Relaxed point defects in Co2FeSi (Fm-3m)

Each is one defect in a periodic cell, named by the atoms that it adds and removes. Nearby atoms may have rearranged, and its site needn't be the most stable one. Unless it was free, the lattice is the bulk crystal's, which may come from another functional.

One Co vacancy (Co31Fe16Si16, net moment 92.5 μB), relaxed in r2SCAN:
63
Lattice="-5.6004 5.6004 -5.6004 5.6004 5.6004 -5.6004 5.6004 -5.6004 -5.6004" pbc="T T T"
Co 4.21 4.21 -15.4
Si 2.803 2.803 -13.998
Fe 5.593 2.797 -13.993
Fe 2.797 5.593 -13.993
Co 4.191 1.399 -12.591
Co 1.399 4.191 -12.591
Co 4.19 4.19 -12.59
Si 2.781 0.019 -11.181
Si 0.019 2.781 -11.181
Si 5.598 2.803 -11.203
Si 2.803 5.598 -11.203
Fe 5.593 5.593 -11.198
Fe 0.071 0.071 -11.13
Fe 2.729 2.729 -11.13
Co 4.191 -1.39 -9.802
Co 4.222 1.4 -9.801
Co 7 1.4 -9.801
Co 9.779 1.4 -9.801
Co -1.39 4.191 -9.802
Co 1.4 4.222 -9.801
Co 4.191 4.191 -9.8
Co 1.4 7 -9.801
Co 1.4 9.779 -9.801
Fe 2.729 0.071 -8.471
Fe 0.071 2.729 -8.471
Si 2.803 -2.797 -8.398
Fe 5.593 -2.793 -8.404
Si 0.019 0.019 -8.42
Si 5.598 -0.003 -8.398
Si -2.797 2.803 -8.398
Si 2.781 2.781 -8.42
Fe 5.604 2.808 -8.393
Fe -2.793 5.593 -8.404
Si -0.003 5.598 -8.398
Fe 2.808 5.604 -8.393
Si 5.598 5.598 -8.398
Co 4.21 -4.199 -6.991
Co 1.399 -1.39 -7.01
Co 4.19 -1.39 -7.011
Co -1.39 1.399 -7.01
Co 1.4 1.4 -6.979
Co 4.191 1.401 -7.01
Co 7 1.4 -7
Co -4.199 4.21 -6.991
Co -1.39 4.19 -7.011
Co 1.401 4.191 -7.01
Co 4.211 4.211 -6.99
Co 1.4 7 -7
Fe 2.797 -2.793 -5.608
Si 2.803 -0.003 -5.603
Fe 5.593 0.003 -5.608
Fe -2.793 2.797 -5.608
Si -0.003 2.803 -5.603
Fe 2.808 2.808 -5.597
Si 5.598 2.803 -5.603
Fe 0.003 5.593 -5.608
Si 2.803 5.598 -5.603
Co 1.4 -1.4 -4.2
Co -1.4 1.4 -4.2
Co 1.4 1.4 -4.2
Co 4.2 1.4 -4.2
Co 1.4 4.2 -4.2
Co 1.4 1.4 -1.422

One Fe vacancy (Co32Fe15Si16, net moment 88 μB), relaxed in r2SCAN:
63
Lattice="-5.6004 5.6004 -5.6004 5.6004 5.6004 -5.6004 5.6004 -5.6004 -5.6004" pbc="T T T"
Co 4.202 4.202 -12.6
Fe 2.787 2.787 -11.201
Si 5.6 2.8 -11.201
Si 2.8 5.6 -11.201
Co 1.414 1.414 -9.787
Co 4.201 1.399 -9.802
Co 6.999 1.399 -9.802
Co 1.399 4.201 -9.802
Co 4.202 4.202 -9.802
Co 1.399 6.999 -9.802
Si 0 0 -8.454
Fe 2.787 0 -8.414
Si 5.6 0 -8.401
Fe 8.414 0 -8.414
Fe 0 2.787 -8.414
Si 2.8 2.8 -8.401
Fe 5.6 2.813 -8.387
Si 0 5.6 -8.401
Fe 2.813 5.6 -8.387
Fe 0 8.414 -8.414
Co 1.399 -1.399 -6.999
Co 4.202 -1.399 -6.999
Co 6.999 -1.399 -6.999
Co -1.399 1.399 -6.999
Co 1.399 1.399 -6.999
Co 4.202 1.399 -6.999
Co 6.999 1.399 -6.999
Co -1.399 4.202 -6.999
Co 1.399 4.202 -6.999
Co 4.187 4.187 -7.014
Co -1.399 6.999 -6.999
Co 1.399 6.999 -6.999
Si 5.6 -2.853 -5.6
Fe 2.813 -2.813 -5.6
Fe 0 0 -5.6
Si 2.8 0 -5.6
Fe 5.6 0 -5.6
Fe -2.813 2.813 -5.6
Si 0 2.8 -5.6
Fe 2.813 2.813 -5.6
Si 5.6 2.853 -5.6
Si -2.853 5.6 -5.6
Fe 0 5.6 -5.6
Si 2.853 5.6 -5.6
Co 4.187 -4.187 -4.187
Co 1.399 -1.399 -4.201
Co 4.202 -1.399 -4.202
Co -1.399 1.399 -4.201
Co 1.399 1.399 -4.201
Co 4.202 1.399 -4.202
Co -4.187 4.187 -4.187
Co -1.399 4.202 -4.202
Co 1.399 4.202 -4.202
Co 4.187 4.187 -4.187
Si 2.8 -2.8 -2.8
Fe 2.787 0 -2.787
Si -2.8 2.8 -2.8
Fe 0 2.787 -2.787
Si 2.8 2.8 -2.8
Si 0 0 -2.747
Co 1.414 -1.414 -1.414
Co -1.414 1.414 -1.414
Co 1.414 1.414 -1.414

One Si vacancy (Co32Fe16Si15, net moment 93.9 μB), relaxed in r2SCAN:
63
Lattice="-5.6004 5.6004 -5.6004 5.6004 5.6004 -5.6004 5.6004 -5.6004 -5.6004" pbc="T T T"
Co 4.208 4.209 -15.399
Si 2.802 2.803 -13.995
Fe 5.593 2.799 -13.993
Fe 2.799 5.593 -13.993
Co 4.19 1.4 -12.593
Co 1.4 4.191 -12.593
Co 4.188 4.189 -12.59
Si 2.782 0.022 -11.179
Si 0.021 2.783 -11.179
Si 5.602 2.803 -11.207
Si 2.802 5.603 -11.207
Fe 5.587 5.588 -11.189
Fe 0.075 0.075 -11.125
Fe 2.727 2.728 -11.087
Co 4.19 -1.392 -9.8
Co 4.261 1.376 -9.824
Co 7.007 1.401 -9.8
Co 9.78 1.402 -9.799
Co -1.392 4.191 -9.8
Co 4.196 4.196 -9.81
Co 7.001 4.198 -9.796
Co 1.376 4.262 -9.824
Co 1.4 7.008 -9.8
Co 4.197 7.001 -9.796
Co 1.401 9.781 -9.799
Fe 2.727 0.113 -8.473
Fe 0.113 2.728 -8.473
Co 2.723 2.723 -8.477
Si 2.802 -2.795 -8.398
Fe 5.593 -2.792 -8.401
Si 0.021 0.022 -8.418
Si 5.602 -0.006 -8.398
Si -2.795 2.803 -8.398
Fe 5.572 2.808 -8.393
Fe -2.793 5.593 -8.401
Si -0.007 5.603 -8.398
Fe 2.807 5.572 -8.393
Si 5.599 5.599 -8.396
Co 4.208 -4.199 -6.992
Co 1.4 -1.392 -7.01
Co 4.188 -1.389 -7.012
Co -1.392 1.4 -7.01
Co 4.196 1.391 -7.004
Co 7.001 1.405 -7.003
Co -4.199 4.209 -6.992
Co -1.39 4.189 -7.012
Co 1.39 4.196 -7.004
Co 4.226 4.227 -6.974
Co 1.404 7.001 -7.003
Co 1.376 1.376 -6.939
Fe 2.799 -2.792 -5.607
Si 2.802 -0.006 -5.598
Fe 5.587 0.011 -5.613
Fe -2.793 2.799 -5.607
Si -0.007 2.803 -5.598
Fe 2.807 2.808 -5.629
Si 5.599 2.805 -5.601
Fe 0.011 5.588 -5.613
Si 2.804 5.599 -5.601
Co 1.4 1.401 -4.193
Co 4.197 1.405 -4.199
Co 1.404 4.198 -4.199
Co 1.401 1.402 -1.42
